Relaxed structures: Pnma CaTiO3(010) on Cmc21 SrBi2Ta2O9(100)

1 cell of CaTiO3(010) on 1 of SrBi2Ta2O9(100), with [001] along [001]; the film is strained by +2.9% and +1.6% in the plane and −1.1% along its normal. The learned potential PET-MAD placed the film on the substrate, for up to three pairs of terminations. DFT then relaxed up to 6 Å on each side of the interface, with the rest of the substrate held and the rest of the film rigid, and the same atoms of each slab alone.

The interface (8 Bi, 10 Ca, 66 O, 4 Sr, 8 Ta and 10 Ti atoms), relaxed in r2SCAN+rVV10:
106
Lattice="5.518 0 0 0 5.5331 0 0 0 57.6" pbc="T T F"
O 1.393 0.342 7.131
O 4.155 5.213 7.131
Bi 5.297 0.95 8.241
Bi 2.537 4.596 8.229
O 2.872 0.779 9.542
O 0.115 4.758 9.542
Ta 2.834 1.353 11.343
O 4.294 2.709 11.281
O 1.533 2.82 11.287
Ta 0.074 4.178 11.341
O 1.445 0.042 11.801
O 4.205 5.49 11.802
Sr 0.034 1.392 13.419
O 2.891 1.611 13.419
O 0.132 3.922 13.419
Sr 2.792 4.141 13.419
O 1.41 0.084 15.132
O 4.169 5.449 15.132
Ta 2.833 1.373 15.52
O 4.364 2.648 15.52
O 1.605 2.885 15.52
Ta 0.073 4.16 15.52
O 2.911 1.032 17.369
O 0.152 4.501 17.369
Bi 5.305 1.216 18.363
Bi 2.546 4.317 18.363
O 1.296 0.055 19.64
O 4.055 2.712 19.575
O 1.296 2.821 19.575
O 4.055 5.478 19.64
Bi 2.546 1.55 20.852
Bi 5.305 3.983 20.852
O 0.152 1.734 21.846
O 2.911 3.799 21.846
O 1.605 0.118 23.695
Ta 0.073 1.393 23.694
Ta 2.833 4.14 23.694
O 4.364 5.415 23.695
O 4.169 2.682 24.083
O 1.41 2.851 24.083
O 0.132 1.156 25.796
Sr 2.792 1.375 25.796
Sr 0.034 4.158 25.796
O 2.891 4.378 25.796
O 4.197 2.733 27.509
O 1.452 2.795 27.493
O 1.51 0.025 27.768
Ta 0.069 1.375 27.875
Ta 2.81 4.127 27.876
O 4.263 5.487 27.914
O 0.23 1.667 29.703
O 2.767 3.937 29.798
Bi 1.271 2.508 31.333
Bi 3.822 5.191 31.251
O 1.638 0.327 31.673
O 4.752 3.229 31.721
O 3.31 4.678 33.298
O 2.864 1.916 33.435
Ti 1.611 0.146 33.628
Ti 4.342 2.896 33.607
O 0.157 1.518 33.791
O 0.519 4.292 33.962
Ca 4.462 0.059 35.406
O 2.134 0.359 35.465
Ca 1.652 2.816 35.452
O 4.021 3.186 35.469
O 0.123 1.424 37.006
O 0.512 4.193 37.057
Ti 1.654 0.359 37.343
Ti 4.449 3.146 37.356
O 2.853 1.84 37.649
O 3.291 4.606 37.662
O 1.254 0.168 39.216
Ca 4.409 0.499 39.216
O 4.878 2.937 39.216
Ca 1.724 3.265 39.216
O 2.869 1.862 40.792
O 3.259 4.626 40.791
Ti 1.686 0.286 41.1
Ti 4.446 3.054 41.099
O 0.11 1.474 41.404
O 0.501 4.242 41.407
Ca 4.481 0.072 42.983
O 2.119 0.401 42.983
Ca 1.648 2.838 42.983
O 4.012 3.169 42.982
O 0.114 1.478 44.559
O 0.502 4.244 44.559
Ti 1.685 0.284 44.867
Ti 4.444 3.052 44.866
O 2.872 1.862 45.174
O 3.261 4.629 45.174
O 1.254 0.191 46.727
Ca 4.427 0.483 46.68
O 4.879 2.959 46.728
Ca 1.711 3.25 46.682
O 2.861 1.922 48.328
O 3.27 4.689 48.327
Ti 1.694 0.177 48.67
Ti 4.452 2.942 48.671
O 0.076 1.454 48.927
O 0.536 4.222 48.926
Ca 1.812 2.752 50.232
Ca 4.331 5.514 50.234
O 2.089 0.449 50.475
O 4.045 3.218 50.475

The strained slab of Pnma CaTiO3(010) alone (10 Ca, 30 O and 10 Ti atoms), relaxed in r2SCAN+rVV10:
50
Lattice="5.518 0 0 0 5.5331 0 0 0 30.24" pbc="T T F"
O 3.172 1.498 6.565
O 2.953 4.265 6.568
Ti 1.781 0.371 6.882
Ti 4.344 3.138 6.882
O 0.41 1.649 7.031
O 0.196 4.415 7.032
Ca 4.498 0.388 8.46
Ca 1.627 3.154 8.459
O 2.119 0.211 8.664
O 4.005 2.973 8.664
O 0.145 1.44 10.235
O 0.461 4.206 10.233
Ti 1.657 0.427 10.567
Ti 4.468 3.194 10.566
O 2.87 1.791 10.878
O 3.254 4.558 10.876
O 1.25 0.161 12.413
Ca 4.405 0.492 12.413
O 4.874 2.929 12.413
Ca 1.72 3.258 12.414
O 2.866 1.854 13.99
O 3.255 4.619 13.989
Ti 1.683 0.278 14.297
Ti 4.442 3.046 14.296
O 0.107 1.467 14.601
O 0.497 4.235 14.604
Ca 4.478 0.065 16.18
O 2.115 0.394 16.18
Ca 1.645 2.831 16.181
O 4.008 3.161 16.18
O 0.111 1.47 17.756
O 0.498 4.237 17.756
Ti 1.681 0.276 18.064
Ti 4.441 3.045 18.064
O 2.868 1.855 18.372
O 3.257 4.621 18.371
O 1.25 0.184 19.925
Ca 4.423 0.475 19.878
O 4.875 2.952 19.925
Ca 1.707 3.242 19.88
O 2.857 1.914 21.525
O 3.266 4.681 21.524
Ti 1.69 0.17 21.868
Ti 4.449 2.934 21.868
O 0.073 1.447 22.124
O 0.533 4.214 22.124
Ca 1.808 2.745 23.429
Ca 4.327 5.506 23.431
O 2.086 0.441 23.672
O 4.042 3.21 23.672

The interface (8 Bi, 10 Ca, 66 O, 4 Sr, 8 Ta and 10 Ti atoms), relaxed in r2SCAN+rVV10:
106
Lattice="5.518 0 0 0 5.5331 0 0 0 57.6" pbc="T T F"
O 1.393 0.342 7.246
O 4.155 5.213 7.246
Bi 2.537 4.596 8.344
Bi 5.297 0.95 8.356
O 2.872 0.779 9.657
O 0.115 4.758 9.657
O 4.294 2.709 11.396
O 1.533 2.82 11.402
Ta 2.834 1.353 11.458
Ta 0.074 4.178 11.457
O 1.445 0.042 11.916
O 4.205 5.49 11.917
Sr 0.034 1.392 13.534
O 2.891 1.611 13.534
O 0.132 3.922 13.534
Sr 2.792 4.141 13.534
O 1.41 0.084 15.247
O 4.169 5.449 15.247
Ta 2.833 1.373 15.636
O 4.364 2.648 15.635
O 1.605 2.885 15.635
Ta 0.073 4.16 15.636
O 2.911 1.032 17.484
O 0.152 4.501 17.484
Bi 5.305 1.216 18.478
Bi 2.546 4.317 18.478
O 4.055 2.712 19.69
O 1.296 2.821 19.69
O 1.296 0.055 19.755
O 4.055 5.478 19.755
Bi 2.546 1.55 20.967
Bi 5.305 3.983 20.967
O 0.152 1.734 21.961
O 2.911 3.799 21.961
O 1.605 0.118 23.81
Ta 0.073 1.393 23.81
Ta 2.833 4.14 23.81
O 4.364 5.415 23.81
O 4.169 2.682 24.198
O 1.41 2.851 24.198
O 0.132 1.156 25.911
Sr 2.792 1.375 25.911
Sr 0.034 4.158 25.911
O 2.891 4.378 25.911
O 4.189 2.714 27.565
O 1.43 2.818 27.568
O 1.551 0.062 28.04
Ta 0.093 1.404 27.996
Ta 2.853 4.124 28.004
O 4.311 5.47 28.04
O 0.055 1.892 29.82
O 2.821 3.648 29.825
Bi 3.098 1.621 30.993
Bi 0.335 3.874 30.964
O 1.575 2.592 32.021
O 4.342 2.923 32.024
O 3.321 0.83 33.162
O 0.46 4.681 33.196
Ca 0.099 1.441 33.44
Ca 2.898 4.08 33.422
O 1.607 2.525 34.829
Ti 2.988 1.318 35.062
O 4.377 2.962 35.063
Ti 0.298 4.269 35.083
O 2.029 5.264 35.199
O 4.76 0.213 35.444
O 2.787 1.419 37.001
Ca 0.351 1.612 37.039
O 0.724 3.966 36.994
Ca 3.128 4.288 37.043
O 4.711 0.189 38.563
O 4.322 2.958 38.564
Ti 3.139 1.382 38.871
Ti 0.381 4.15 38.871
O 1.563 2.57 39.176
O 1.954 5.338 39.178
Ca 0.416 1.169 40.755
O 3.572 1.498 40.754
Ca 3.101 3.934 40.755
O 5.465 4.265 40.754
O 1.567 2.574 42.33
O 1.955 5.34 42.33
Ti 3.138 1.38 42.638
Ti 0.379 4.149 42.638
O 4.714 0.192 42.945
O 4.325 2.959 42.946
O 2.707 1.264 44.521
Ca 0.344 1.595 44.521
O 0.813 4.033 44.521
Ca 3.177 4.361 44.521
O 4.731 0.148 46.056
O 4.306 2.915 46.056
Ti 3.115 1.512 46.364
Ti 0.405 4.28 46.362
O 1.581 2.525 46.71
O 1.939 5.291 46.711
O 3.592 1.447 48.262
O 5.447 4.212 48.263
Ca 0.462 1.238 48.435
Ca 3.059 4.006 48.434
O 1.644 2.75 49.888
O 1.881 5.517 49.886
Ti 3.248 1.26 50.045
Ti 0.274 4.026 50.045
O 4.64 0.145 50.376
O 4.403 2.912 50.375

The strained slab of Pnma CaTiO3(010) alone (10 Ca, 30 O and 10 Ti atoms), relaxed in r2SCAN+rVV10:
50
Lattice="5.518 0 0 0 5.5331 0 0 0 30.24" pbc="T T F"
O 3.554 1.549 6.562
O 5.488 4.315 6.562
Ca 0.261 1.076 6.803
Ca 3.263 3.843 6.803
O 1.522 2.539 8.106
O 2.001 5.306 8.105
Ti 3.142 1.271 8.369
Ti 0.382 4.038 8.369
O 4.73 0.258 8.718
O 4.313 3.025 8.718
O 2.706 1.288 10.304
O 0.818 4.057 10.304
Ca 0.358 1.59 10.362
Ca 3.166 4.356 10.362
O 4.714 0.192 11.864
O 4.325 2.96 11.866
Ti 3.142 1.384 12.173
Ti 0.383 4.152 12.172
O 1.566 2.573 12.477
O 1.956 5.341 12.48
Ca 0.419 1.171 14.056
O 3.574 1.5 14.056
Ca 3.104 3.937 14.057
O 5.468 4.268 14.056
O 1.57 2.576 15.632
O 1.957 5.343 15.632
Ti 3.14 1.383 15.94
Ti 0.382 4.151 15.939
O 4.717 0.194 16.247
O 4.327 2.961 16.248
O 2.709 1.267 17.823
Ca 0.347 1.598 17.823
O 0.815 4.036 17.823
Ca 3.179 4.364 17.823
O 4.733 0.151 19.357
O 4.309 2.917 19.358
Ti 3.117 1.515 19.666
Ti 0.407 4.282 19.664
O 1.584 2.527 20.011
O 1.941 5.294 20.012
O 3.594 1.45 21.564
O 5.45 4.214 21.564
Ca 0.465 1.241 21.737
Ca 3.062 4.008 21.736
O 1.647 2.752 23.189
O 1.884 5.52 23.188
Ti 3.251 1.263 23.347
Ti 0.276 4.029 23.347
O 4.642 0.147 23.678
O 4.406 2.914 23.677
